Relaxed crystal structures

CsCoP (P4/nmm), relaxed in r2SCAN+rVV10:
{"group": "P4/nmm", "origin": 2, "cell": {"a": 3.799, "c": 12.078}, "sites": [["Cs", "2c", 0.25, 0.25, 0.2712], ["Co", "2a", 0.75, 0.25, 0], ["P", "2c", 0.25, 0.25, 0.9094]]}

Co2P (Pnma), relaxed in r2SCAN+rVV10:
{"group": "Pnma", "cell": {"a": 5.702, "b": 3.447, "c": 6.43}, "sites": [["Co", "4c", 0.8598, 0.25, 0.0655], ["Co", "4c", 0.9631, 0.25, 0.668], ["P", "4c", 0.2413, 0.25, 0.122]]}

Co2P (Amm2), relaxed in r2SCAN+rVV10:
{"group": "Amm2", "cell": {"a": 3.394, "b": 10.005, "c": 5.591}, "sites": [["Co", "2a", 0, 0, 0], ["Co", "2b", 0.5, 0, 0.3263], ["Co", "4d", 0, 0.1875, 0.3668], ["Co", "4e", 0.5, 0.1283, 0.7167], ["P", "2a", 0, 0, 0.5893], ["P", "4e", 0.5, 0.1703, 0.087]]}

Co2P (Fm-3m), relaxed in r2SCAN+rVV10:
{"group": "Fm-3m", "cell": {"a": 5.094}, "sites": [["Co", "8c", 0.25, 0.25, 0.25], ["P", "4a", 0, 0, 0]]}

CoRuP (Pnma), relaxed in r2SCAN+rVV10:
{"group": "Pnma", "cell": {"a": 5.982, "b": 3.702, "c": 6.767}, "sites": [["Ru", "4c", 0.8516, 0.25, 0.0734], ["Co", "4c", 0.9773, 0.25, 0.6533], ["P", "4c", 0.2409, 0.25, 0.1116]]}

CoRuP (Pnma), relaxed in r2SCAN+rVV10:
{"group": "Pnma", "cell": {"a": 5.699, "b": 3.663, "c": 6.615}, "sites": [["Co", "4c", 0.8613, 0.25, 0.0659], ["Ru", "4c", 0.9732, 0.25, 0.6657], ["P", "4c", 0.2398, 0.25, 0.1204]]}

ReCoP (Pnma), relaxed in r2SCAN+rVV10:
{"group": "Pnma", "cell": {"a": 5.618, "b": 3.756, "c": 6.617}, "sites": [["Co", "4c", 0.8618, 0.25, 0.0693], ["Re", "4c", 0.9732, 0.25, 0.6682], ["P", "4c", 0.2413, 0.25, 0.1206]]}

Co3RuP2 (Pmn21), relaxed in r2SCAN+rVV10:
{"group": "Pmn2_1", "cell": {"a": 3.554, "b": 5.698, "c": 6.571}, "sites": [["Co", "2a", 0, 0.6202, 0.066], ["Co", "2a", 0, 0.0999, 0.4302], ["Ru", "2a", 0, 0.7121, 0.6596], ["Co", "2a", 0, 0.2364, 0.84], ["P", "2a", 0, 0.995, 0.1162], ["P", "2a", 0, 0.4823, 0.3731]]}

CoRuP (P-62m), relaxed in r2SCAN+rVV10:
{"group": "P-62m", "cell": {"a": 5.726, "c": 3.658}, "sites": [["Co", "3f", 0.2537, 0, 0], ["Ru", "3g", 0.5986, 0, 0.5], ["P", "2c", "1/3", "2/3", 0], ["P", "1b", 0, 0, 0.5]]}

TcCo3P2 (Pmn21), relaxed in r2SCAN+rVV10:
{"group": "Pmn2_1", "cell": {"a": 3.592, "b": 5.754, "c": 6.511}, "sites": [["Co", "2a", 0, 0.6137, 0.066], ["Co", "2a", 0, 0.106, 0.4374], ["Tc", "2a", 0, 0.7208, 0.6629], ["Co", "2a", 0, 0.2172, 0.8333], ["P", "2a", 0, 0.9875, 0.1201], ["P", "2a", 0, 0.4868, 0.3758]]}

TcCo3P2 (P21/m), relaxed in r2SCAN+rVV10:
{"group": "P2_1/m", "cell": {"a": 5.642, "b": 3.605, "c": 6.518, "beta": 90.41}, "sites": [["Co", "2e", 0.8604, 0.25, 0.0585], ["Co", "2e", 0.3577, 0.25, 0.433], ["Tc", "2e", 0.971, 0.25, 0.6699], ["Co", "2e", 0.4583, 0.25, 0.8284], ["P", "2e", 0.2477, 0.25, 0.1174], ["P", "2e", 0.7342, 0.25, 0.3751]]}

TcCo3P2 (Pmc21), relaxed in r2SCAN+rVV10:
{"group": "Pmc2_1", "cell": {"a": 3.591, "b": 6.56, "c": 5.65}, "sites": [["Co", "2a", 0, 0.8204, 0.86], ["Tc", "2a", 0, 0.4218, 0.9734], ["P", "2a", 0, 0.8728, 0.2419], ["Co", "2b", 0.5, 0.6904, 0.1418], ["Co", "2b", 0.5, 0.0902, 0.0277], ["P", "2b", 0.5, 0.632, 0.7613]]}

TcCo2RhP2 (Pmn21), relaxed in r2SCAN+rVV10:
{"group": "Pmn2_1", "cell": {"a": 3.671, "b": 5.73, "c": 6.636}, "sites": [["Co", "2a", 0, 0.6161, 0.066], ["Co", "2a", 0, 0.1068, 0.4354], ["Tc", "2a", 0, 0.7235, 0.6685], ["Rh", "2a", 0, 0.2188, 0.8331], ["P", "2a", 0, 0.9896, 0.121], ["P", "2a", 0, 0.4861, 0.38]]}

Co5Ru3P4 (Pm), relaxed in r2SCAN+rVV10:
{"group": "Pm", "cell": {"a": 5.672, "b": 3.62, "c": 6.599, "beta": 89.39}, "sites": [["Co", "1a", 0.864, 0, 0.066], ["Co", "1a", 0.3588, 0, 0.4372], ["Co", "1b", 0.1453, 0.5, 0.9339], ["Co", "1b", 0.6365, 0.5, 0.5705], ["Ru", "1a", 0.9681, 0, 0.6676], ["Co", "1a", 0.4841, 0, 0.8436], ["Ru", "1b", 0.025, 0.5, 0.3341], ["Ru", "1b", 0.5277, 0.5, 0.1628], ["P", "1a", 0.2453, 0, 0.1194], ["P", "1a", 0.7372, 0, 0.3807], ["P", "1b", 0.7635, 0.5, 0.8775], ["P", "1b", 0.2599, 0.5, 0.6213]]}

CoRuP (P4/nmm), relaxed in r2SCAN+rVV10:
{"group": "P4/nmm", "origin": 2, "cell": {"a": 3.532, "c": 5.646}, "sites": [["Co", "2a", 0.75, 0.25, 0], ["Ru", "2c", 0.25, 0.25, 0.6397], ["P", "2c", 0.25, 0.25, 0.241]]}

CoRuP (P4/nmm), relaxed in r2SCAN+rVV10:
{"group": "P4/nmm", "origin": 2, "cell": {"a": 3.763, "c": 5.309}, "sites": [["Co", "2a", 0.75, 0.25, 0], ["Ru", "2b", 0.75, 0.25, 0.5], ["P", "2c", 0.25, 0.25, 0.2301]]}
